Relaxed surfaces of HoCo2In (Pmma)

Miller indices refer to the conventional cell with roughly a = 5.0 Å, b = 4.0 Å, c = 7.2 Å. A slab's termination, or an adsorbate's site, needn't be the most stable one. Unless it was free, the lattice is the bulk crystal's, which may come from another functional.

A (001) slab (8 Co, 4 Ho and 4 In atoms), relaxed in RPBE:
16
Lattice="4.0231 0 0 0 5.0786 0 0 0 27.7359" pbc="T T F"
In 2.012 1.27 7.687
Ho 0 3.809 8.216
Co 0 1.27 9.658
Co 2.012 2.553 10.23
Co 2.012 5.065 10.23
Co 0 3.809 10.843
Ho 0 1.27 12.267
In 2.012 3.809 12.778
In 2.012 1.27 14.957
Ho 0 3.809 15.469
Co 0 1.27 16.893
Co 2.012 0.014 17.506
Co 2.012 2.526 17.506
Co 0 3.809 18.077
Ho 0 1.27 19.52
In 2.012 3.809 20.049

A (001) slab with H added as an adsorbate (16 Co, 1 H, 8 Ho and 8 In atoms, net moment 0.6 μB), relaxed in RPBE with the first 20 atoms held:
33
Lattice="4.0231 5.0786 0 -4.0231 5.0786 0 0 0 27.7359" pbc="T T F"
In -2.012 6.348 6.437
In 2.012 6.348 6.437
Ho 0 3.809 6.966
Ho 0 8.888 6.966
Co 0 1.27 8.408
Co 0 6.348 8.408
Co -2.012 2.553 8.98
Co 2.012 2.553 8.98
Co -2.012 5.065 8.98
Co 2.012 5.065 8.98
Co 0 3.809 9.593
Co 0 8.888 9.593
Ho 0 1.27 11.017
Ho 0 6.348 11.017
In -2.012 3.809 11.528
In 2.012 3.809 11.528
In -2.012 6.348 13.707
In 2.012 6.348 13.707
Ho 0 3.809 14.219
Ho 0 8.888 14.219
Co -0.003 1.272 15.669
Co 0.002 6.351 15.667
Co -2.012 2.57 16.226
Co -2.012 5.079 16.22
Co 2.01 5.089 16.262
Co -2.012 7.59 16.251
Co -0.01 3.83 16.841
Co 0.008 8.91 16.84
Ho -0.155 1.305 18.333
Ho 0.151 6.383 18.332
In 2.01 3.696 18.772
In -2.014 4.018 18.835
H 2.009 6.992 19.454

A (001) slab with N added as an adsorbate (16 Co, 8 Ho, 8 In and 1 N atoms, net moment 1.7 μB), relaxed in RPBE with the first 20 atoms held:
33
Lattice="4.0231 5.0786 0 -4.0231 5.0786 0 0 0 27.7359" pbc="T T F"
In -2.012 6.348 6.437
In 2.012 6.348 6.437
Ho 0 3.809 6.966
Ho 0 8.888 6.966
Co 0 1.27 8.408
Co 0 6.348 8.408
Co -2.012 2.553 8.98
Co 2.012 2.553 8.98
Co -2.012 5.065 8.98
Co 2.012 5.065 8.98
Co 0 3.809 9.593
Co 0 8.888 9.593
Ho 0 1.27 11.017
Ho 0 6.348 11.017
In -2.012 3.809 11.528
In 2.012 3.809 11.528
In -2.012 6.348 13.707
In 2.012 6.348 13.707
Ho 0 3.809 14.219
Ho 0 8.888 14.219
Co 0.007 1.272 15.693
Co -0.006 6.349 15.694
Co -2.011 2.579 16.224
Co 2.013 5.104 16.241
Co -2.012 7.607 16.222
Co -2.012 5.071 16.251
Co 0.009 3.826 16.827
Co -0.008 8.902 16.826
Ho -0.13 1.296 18.507
Ho 0.131 6.373 18.508
In 2.013 3.702 18.763
In -2.012 3.926 18.986
N 2.012 6.836 19.393

A (001) slab with N added as an adsorbate (16 Co, 8 Ho, 8 In and 1 N atoms, net moment 1.6 μB), relaxed in RPBE with the first 20 atoms held:
33
Lattice="4.0231 5.0786 0 -4.0231 5.0786 0 0 0 27.7359" pbc="T T F"
In -2.012 6.348 6.437
In 2.012 6.348 6.437
Ho 0 3.809 6.966
Ho 0 8.888 6.966
Co 0 1.27 8.408
Co 0 6.348 8.408
Co -2.012 2.553 8.98
Co 2.012 2.553 8.98
Co -2.012 5.065 8.98
Co 2.012 5.065 8.98
Co 0 3.809 9.593
Co 0 8.888 9.593
Ho 0 1.27 11.017
Ho 0 6.348 11.017
In -2.012 3.809 11.528
In 2.012 3.809 11.528
In -2.012 6.348 13.707
In 2.012 6.348 13.707
Ho 0 3.809 14.219
Ho 0 8.888 14.219
Co 0.022 1.27 15.688
Co -0.022 6.348 15.688
Co -2.012 2.544 16.214
Co 2.012 2.559 16.24
Co -2.012 5.059 16.24
Co 2.012 5.074 16.214
Co 0 3.809 16.847
Co 0 8.888 16.847
Ho 0.004 1.27 18.465
Ho -0.004 6.348 18.465
In -2.012 3.744 18.899
In 2.012 3.874 18.899
N 2.012 6.348 19.236
